Relaxed crystal structures

Pd3Sb (Cmcm), no spin, relaxed in r2SCAN:
{"group": "Cmcm", "cell": {"a": 7.294, "b": 6.135, "c": 5.879}, "sites": [["Pd", "8e", 0.2128, 0, 0], ["Pd", "4c", 0, 0.6981, 0.25], ["Sb", "4c", 0, 0.2705, 0.25]]}

Ca3Sb (P63/m), relaxed in r2SCAN:
{"group": "P6_3/m", "cell": {"a": 8.353, "c": 4.708}, "sites": [["Ca", "6h", 0.378, 0.2996, 0.25], ["Sb", "2c", "1/3", "2/3", 0.25]]}

Mg3Sb (Pm-3m), relaxed in r2SCAN:
{"group": "Pm-3m", "cell": {"a": 4.478}, "sites": [["Mg", "3c", 0, 0.5, 0.5], ["Sb", "1a", 0, 0, 0]]}

Mg3Sb (P-3m1), no spin, relaxed in r2SCAN:
{"group": "P-3m1", "cell": {"a": 4.802, "c": 10.186}, "sites": [["Mg", "1a", 0, 0, 0], ["Mg", "1b", 0, 0, 0.5], ["Mg", "2d", "1/3", "2/3", 0.7397], ["Mg", "2d", "1/3", "2/3", 0.4308], ["Sb", "2d", "1/3", "2/3", 0.152]]}

Mg3Sb (I4/mmm), relaxed in r2SCAN:
{"group": "I4/mmm", "cell": {"a": 4.326, "c": 9.669}, "sites": [["Mg", "2b", 0, 0, 0.5], ["Mg", "4d", 0, 0.5, 0.25], ["Sb", "2a", 0, 0, 0]]}
